Relaxed surfaces of Rh2Ni17O20 (P-1)

Miller indices refer to the conventional cell with roughly a = 5.1 Å, b = 5.1 Å, c = 14.2 Å, alpha = 93.5°, beta = 93.5°, gamma = 80.4°. A slab's termination, or an adsorbate's site, needn't be the most stable one. Unless it was free, the lattice is the bulk crystal's, which may come from another functional.

A (11-6) slab with NH3 added as an adsorbate (3 H, 1 N, 68 Ni, 80 O and 8 Rh atoms, net moment 8 μB), relaxed in r2SCAN with the first 39 atoms held:
160
Lattice="6.6012 0 0 0.1627 26.4097 0 0 0 20.9026" pbc="T T F"
O 6.615 6.609 5.765
Ni 1.993 0.675 6.02
O 3.957 1.067 6.045
Rh 5.841 1.971 5.962
O 1.139 2.584 6.007
Rh 0.716 4.668 5.96
Ni 4.683 5.965 6.034
O 0.168 26.395 6.045
O 5.438 4.014 6.068
O 2.65 5.524 6.086
Ni 1.94 7.354 6.099
O 4.078 7.99 6.108
Ni 6.057 8.565 6.135
O 1.381 9.299 6.112
Ni 3.39 9.97 6.074
O 5.374 10.626 6.113
Ni 0.732 11.262 6.133
O 2.771 18.465 6.147
Ni 4.749 19.126 6.145
O 0.136 19.778 6.128
Ni 2.111 20.436 6.129
O 4.094 21.09 6.108
Ni 6.075 21.746 6.11
O 1.457 22.402 6.094
Ni 3.43 23.059 6.093
O 5.433 23.707 6.075
Ni 0.806 24.372 6.075
O 2.748 25.014 6.06
Ni 4.75 25.639 6.065
O 2.729 11.933 6.157
Ni 4.718 12.58 6.169
O 0.1 13.234 6.154
Ni 2.082 13.888 6.188
O 4.073 14.543 6.185
Ni 6.054 15.201 6.184
O 1.441 15.847 6.181
Ni 3.419 16.507 6.181
O 5.406 17.158 6.16
Ni 0.783 17.814 6.166
O 0.741 4.473 7.944
Ni 3.934 1.301 8.031
O 5.921 1.957 8.011
Ni 1.385 2.591 8.023
O 1.977 0.63 8.085
Ni 5.288 3.976 8.068
Rh 2.641 5.278 8.085
O 4.538 5.927 8.097
O 3.388 9.888 8.052
Ni 1.473 22.426 8.141
O 3.456 23.085 8.143
Ni 5.436 23.738 8.126
O 0.814 24.405 8.124
Ni 2.796 25.062 8.098
O 4.785 25.714 8.125
Ni 6.761 26.375 8.082
O 3.328 3.322 8.208
O 2.158 7.303 8.152
Rh 4.058 7.961 8.15
O 5.982 8.75 8.176
Ni 1.424 9.268 8.169
Ni 5.329 10.623 8.189
O 0.787 11.233 8.193
Ni 2.767 11.894 8.228
O 4.724 12.574 8.23
Ni 0.123 13.228 8.2
O 2.131 13.896 8.229
Ni 4.097 14.533 8.219
O 6.065 15.198 8.244
Ni 1.455 15.848 8.227
O 3.444 16.501 8.237
Ni 5.424 17.164 8.213
O 0.81 17.825 8.217
Ni 2.787 18.479 8.195
O 4.769 19.143 8.194
Ni 0.149 19.794 8.177
O 2.132 20.455 8.179
Ni 4.111 21.111 8.157
O 6.096 21.768 8.161
O 0.009 -0.001 10.164
Ni 1.995 0.646 10.169
O 3.986 1.299 10.158
Ni 5.956 1.958 10.174
O 1.313 2.632 10.152
Ni 3.328 3.262 10.195
O 5.349 3.928 10.16
Ni 0.687 4.616 10.187
O 2.648 5.252 10.217
Ni 4.718 5.876 10.204
Ni 2.032 7.239 10.228
O 0.114 13.16 10.19
O 4.119 21.14 10.24
Ni 6.104 21.791 10.243
O 1.483 22.453 10.222
Ni 3.466 23.108 10.223
O 5.447 23.765 10.207
Ni 0.828 24.422 10.204
O 2.804 25.085 10.185
Ni 4.791 25.736 10.186
O 0.064 6.583 10.345
O 4.06 7.754 10.26
Rh 5.991 8.534 10.253
O 1.295 9.18 10.264
O 5.505 10.544 10.336
Rh 0.812 11.216 10.314
O 2.72 12.038 10.269
Ni 4.736 12.513 10.326
O 1.474 15.869 10.323
Ni 3.454 16.526 10.316
O 5.43 17.195 10.278
Ni 0.818 17.84 10.301
O 2.8 18.503 10.278
Ni 4.779 19.164 10.273
O 0.159 19.823 10.259
Ni 2.142 20.476 10.259
Ni 2.069 13.898 10.35
O 4.144 14.548 10.393
Ni 6.123 15.188 10.367
O 2.011 0.642 12.22
Ni 3.998 1.281 12.215
O 5.979 1.942 12.213
Ni 1.368 2.59 12.209
O 3.351 3.25 12.246
Ni 5.335 3.892 12.226
O 0.718 4.545 12.24
Ni 2.831 25.082 12.235
O 4.809 25.742 12.241
Ni 0.195 26.388 12.219
Ni 2.708 5.202 12.263
O 4.676 5.849 12.291
Ni 0.071 6.495 12.322
O 2.068 7.18 12.304
Ni 4.033 7.811 12.295
O 5.985 8.493 12.311
Ni 1.415 9.103 12.305
O 0.808 10.98 12.322
O 4.607 12.478 12.336
Ni 5.466 17.268 12.335
O 0.868 17.895 12.343
Ni 2.808 18.533 12.325
O 4.782 19.2 12.327
Ni 0.184 19.845 12.308
O 2.158 20.504 12.307
Ni 4.141 21.156 12.291
O 6.122 21.815 12.293
Ni 1.503 22.465 12.272
O 3.479 23.125 12.273
Ni 5.467 23.773 12.256
O 0.844 24.436 12.254
Ni 5.432 10.618 12.365
O 2.318 13.894 12.368
Rh 4.214 14.535 12.436
O 6.097 15.434 12.361
Ni 1.455 15.83 12.38
O 3.438 16.508 12.358
Rh 2.7 11.883 12.486
O 3.43 9.792 12.728
H 3.326 10.021 13.693
N 2.808 11.626 14.458
H 3.475 12.291 14.847
H 1.909 11.846 14.881

A (11-6) slab with NH3 added as an adsorbate (3 H, 1 N, 68 Ni, 80 O and 8 Rh atoms, net moment 8 μB), relaxed in r2SCAN with the first 39 atoms held:
160
Lattice="6.6012 0 0 0.1627 26.4097 0 0 0 20.9026" pbc="T T F"
O 6.615 6.609 5.765
Ni 1.993 0.675 6.02
O 3.957 1.067 6.045
Rh 5.841 1.971 5.962
O 1.139 2.584 6.007
Rh 0.716 4.668 5.96
Ni 4.683 5.965 6.034
O 0.168 26.395 6.045
O 5.438 4.014 6.068
O 2.65 5.524 6.086
Ni 1.94 7.354 6.099
O 4.078 7.99 6.108
Ni 6.057 8.565 6.135
O 1.381 9.299 6.112
Ni 3.39 9.97 6.074
O 5.374 10.626 6.113
Ni 0.732 11.262 6.133
O 2.771 18.465 6.147
Ni 4.749 19.126 6.145
O 0.136 19.778 6.128
Ni 2.111 20.436 6.129
O 4.094 21.09 6.108
Ni 6.075 21.746 6.11
O 1.457 22.402 6.094
Ni 3.43 23.059 6.093
O 5.433 23.707 6.075
Ni 0.806 24.372 6.075
O 2.748 25.014 6.06
Ni 4.75 25.639 6.065
O 2.729 11.933 6.157
Ni 4.718 12.58 6.169
O 0.1 13.234 6.154
Ni 2.082 13.888 6.188
O 4.073 14.543 6.185
Ni 6.054 15.201 6.184
O 1.441 15.847 6.181
Ni 3.419 16.507 6.181
O 5.406 17.158 6.16
Ni 0.783 17.814 6.166
O 0.742 4.475 7.942
Ni 3.935 1.305 8.031
O 5.921 1.959 8.009
Ni 1.386 2.594 8.024
O 1.978 0.632 8.086
Ni 5.29 3.98 8.07
Rh 2.641 5.28 8.086
O 4.536 5.935 8.093
O 2.157 7.305 8.149
O 3.384 9.902 8.054
Ni 1.474 22.429 8.141
O 3.457 23.086 8.142
Ni 5.438 23.741 8.126
O 0.815 24.406 8.124
Ni 2.797 25.066 8.098
O 4.786 25.715 8.125
Ni 6.762 26.379 8.083
O 3.33 3.326 8.21
Rh 4.057 7.961 8.15
O 5.985 8.746 8.163
Ni 1.421 9.258 8.17
Ni 5.333 10.617 8.186
O 0.806 11.239 8.189
Ni 2.764 11.875 8.204
O 4.701 12.556 8.241
Ni 0.12 13.229 8.202
O 2.129 13.856 8.245
Ni 4.09 14.532 8.232
O 6.073 15.197 8.244
Ni 1.457 15.843 8.228
O 3.441 16.504 8.235
Ni 5.425 17.163 8.211
O 0.811 17.823 8.215
Ni 2.788 18.479 8.195
O 4.77 19.143 8.193
Ni 0.15 19.795 8.176
O 2.133 20.455 8.179
Ni 4.113 21.113 8.156
O 6.097 21.769 8.161
O 0.011 0.004 10.164
Ni 1.997 0.654 10.17
O 3.987 1.304 10.158
Ni 5.957 1.966 10.177
O 1.314 2.637 10.153
Ni 3.33 3.269 10.199
O 5.352 3.933 10.16
Ni 0.689 4.623 10.194
O 2.647 5.254 10.214
Ni 4.719 5.88 10.212
Ni 2.031 7.239 10.228
O 4.066 7.749 10.239
Rh 5.996 8.534 10.247
O 0.123 13.168 10.192
O 4.123 21.143 10.239
Ni 6.107 21.796 10.242
O 1.485 22.456 10.222
Ni 3.468 23.113 10.222
O 5.449 23.768 10.207
Ni 0.83 24.428 10.204
O 2.806 25.089 10.184
Ni 4.793 25.743 10.187
O 0.066 6.589 10.343
O 1.295 9.187 10.25
O 5.518 10.557 10.306
Rh 0.811 11.217 10.313
Ni 4.763 12.532 10.332
O 1.475 15.873 10.311
Ni 3.462 16.523 10.316
O 5.435 17.198 10.274
Ni 0.824 17.843 10.299
O 2.805 18.505 10.278
Ni 4.783 19.168 10.271
O 0.162 19.826 10.258
Ni 2.146 20.48 10.258
Ni 2.075 13.906 10.375
O 4.132 14.542 10.363
Ni 6.114 15.191 10.364
O 2.71 12.021 10.459
O 2.013 0.651 12.22
Ni 4.001 1.296 12.215
O 5.981 1.953 12.215
Ni 1.371 2.608 12.21
O 3.352 3.262 12.246
Ni 5.336 3.915 12.229
O 0.723 4.562 12.242
Ni 2.834 25.093 12.233
O 4.812 25.749 12.242
Ni 0.198 26.4 12.218
Ni 2.72 5.232 12.264
O 4.679 5.868 12.288
Ni 0.062 6.523 12.323
O 2.069 7.193 12.29
Ni 3.995 7.925 12.265
O 5.974 8.501 12.293
Ni 1.506 9.136 12.298
O 0.796 10.965 12.318
O 4.618 12.473 12.348
Ni 5.476 17.275 12.323
O 0.875 17.901 12.344
Ni 2.816 18.537 12.322
O 4.788 19.204 12.327
Ni 0.191 19.852 12.304
O 2.163 20.509 12.308
Ni 4.145 21.164 12.287
O 6.125 21.82 12.293
Ni 1.507 22.473 12.269
O 3.482 23.131 12.273
Ni 5.47 23.783 12.254
O 0.846 24.443 12.254
Ni 5.366 10.522 12.356
Rh 2.73 11.814 12.437
O 2.306 13.909 12.399
O 6.113 15.44 12.372
Ni 1.473 15.819 12.361
O 3.461 16.51 12.362
Rh 4.226 14.518 12.459
O 3.435 9.877 12.646
N 4.398 14.409 14.488
H 4.613 13.44 14.709
H 5.184 14.987 14.77
H 3.565 14.692 14.994

A (11-6) slab (68 Ni, 80 O and 8 Rh atoms, net moment 8 μB), relaxed in r2SCAN with the first 39 atoms held:
156
Lattice="6.6012 0 0 0.1627 26.4097 0 0 0 20.9026" pbc="T T F"
O 6.615 6.609 5.765
Ni 1.993 0.675 6.02
O 3.957 1.067 6.045
Rh 5.841 1.971 5.962
O 1.139 2.584 6.007
Rh 0.716 4.668 5.96
Ni 4.683 5.965 6.034
O 0.168 26.395 6.045
O 5.438 4.014 6.068
O 2.65 5.524 6.086
Ni 1.94 7.354 6.099
O 4.078 7.99 6.108
Ni 6.057 8.565 6.135
O 1.381 9.299 6.112
Ni 3.39 9.97 6.074
O 5.374 10.626 6.113
Ni 0.732 11.262 6.133
O 2.771 18.465 6.147
Ni 4.749 19.126 6.145
O 0.136 19.778 6.128
Ni 2.111 20.436 6.129
O 4.094 21.09 6.108
Ni 6.075 21.746 6.11
O 1.457 22.402 6.094
Ni 3.43 23.059 6.093
O 5.433 23.707 6.075
Ni 0.806 24.372 6.075
O 2.748 25.014 6.06
Ni 4.75 25.639 6.065
O 2.729 11.933 6.157
Ni 4.718 12.58 6.169
O 0.1 13.234 6.154
Ni 2.082 13.888 6.188
O 4.073 14.543 6.185
Ni 6.054 15.201 6.184
O 1.441 15.847 6.181
Ni 3.419 16.507 6.181
O 5.406 17.158 6.16
Ni 0.783 17.814 6.166
O 0.742 4.476 7.943
Ni 3.935 1.305 8.032
O 5.921 1.96 8.008
Ni 1.387 2.595 8.025
O 1.978 0.632 8.086
Ni 5.29 3.98 8.071
Rh 2.641 5.281 8.086
O 4.536 5.938 8.093
O 2.158 7.307 8.15
O 3.385 9.905 8.054
Ni 1.473 22.429 8.141
O 3.456 23.085 8.142
Ni 5.437 23.741 8.127
O 0.815 24.405 8.124
Ni 2.797 25.066 8.099
O 4.786 25.715 8.125
Ni 6.762 26.379 8.083
O 3.33 3.327 8.21
Rh 4.058 7.962 8.151
O 5.986 8.747 8.162
Ni 1.421 9.257 8.17
Ni 5.334 10.616 8.186
O 0.805 11.242 8.186
Ni 2.764 11.873 8.203
O 4.701 12.563 8.24
Ni 0.123 13.228 8.2
O 2.138 13.86 8.247
Ni 4.097 14.532 8.222
O 6.067 15.193 8.242
Ni 1.456 15.843 8.229
O 3.442 16.494 8.236
Ni 5.424 17.164 8.213
O 0.811 17.819 8.216
Ni 2.787 18.48 8.195
O 4.769 19.141 8.193
Ni 0.149 19.795 8.177
O 2.132 20.453 8.179
Ni 4.112 21.113 8.157
O 6.097 21.767 8.161
O 0.011 0.004 10.164
Ni 1.997 0.655 10.171
O 3.988 1.305 10.158
Ni 5.958 1.967 10.178
O 1.315 2.639 10.153
Ni 3.33 3.271 10.199
O 5.353 3.935 10.16
Ni 0.69 4.625 10.195
O 2.648 5.257 10.214
Ni 4.72 5.882 10.214
Ni 2.032 7.241 10.229
O 4.068 7.751 10.238
Rh 5.997 8.537 10.249
O 0.124 13.171 10.189
O 4.12 21.141 10.239
Ni 6.105 21.795 10.243
O 1.484 22.455 10.221
Ni 3.467 23.113 10.223
O 5.448 23.767 10.207
Ni 0.829 24.428 10.204
O 2.805 25.089 10.184
Ni 4.793 25.743 10.187
O 0.068 6.594 10.345
O 1.295 9.192 10.25
O 5.518 10.561 10.307
Rh 0.812 11.218 10.314
Ni 4.764 12.518 10.329
O 1.475 15.865 10.314
Ni 3.455 16.529 10.316
O 5.431 17.193 10.275
Ni 0.819 17.842 10.301
O 2.801 18.503 10.276
Ni 4.78 19.167 10.273
O 0.16 19.823 10.258
Ni 2.143 20.479 10.258
Ni 2.068 13.904 10.375
O 4.132 14.539 10.389
Ni 6.119 15.192 10.369
O 2.71 12.023 10.458
O 2.013 0.652 12.219
Ni 4.001 1.298 12.215
O 5.981 1.955 12.214
Ni 1.371 2.611 12.211
O 3.353 3.264 12.245
Ni 5.337 3.918 12.231
O 0.725 4.566 12.242
Ni 2.833 25.094 12.234
O 4.811 25.75 12.24
Ni 0.197 26.401 12.219
Ni 2.722 5.237 12.266
O 4.681 5.872 12.287
Ni 0.064 6.529 12.326
O 2.073 7.2 12.288
Ni 3.998 7.933 12.266
O 5.975 8.509 12.293
Ni 1.514 9.145 12.301
O 0.804 10.975 12.315
O 4.617 12.484 12.331
Ni 5.466 17.269 12.334
O 0.868 17.893 12.34
Ni 2.81 18.536 12.325
O 4.785 19.202 12.324
Ni 0.185 19.849 12.307
O 2.158 20.505 12.306
Ni 4.142 21.162 12.289
O 6.123 21.818 12.292
Ni 1.505 22.472 12.271
O 3.48 23.13 12.272
Ni 5.468 23.782 12.255
O 0.845 24.443 12.253
Ni 5.372 10.533 12.366
Rh 2.738 11.83 12.44
O 2.316 13.914 12.394
Rh 4.213 14.528 12.439
O 6.096 15.431 12.356
Ni 1.461 15.825 12.379
O 3.447 16.515 12.354
O 3.439 9.889 12.634
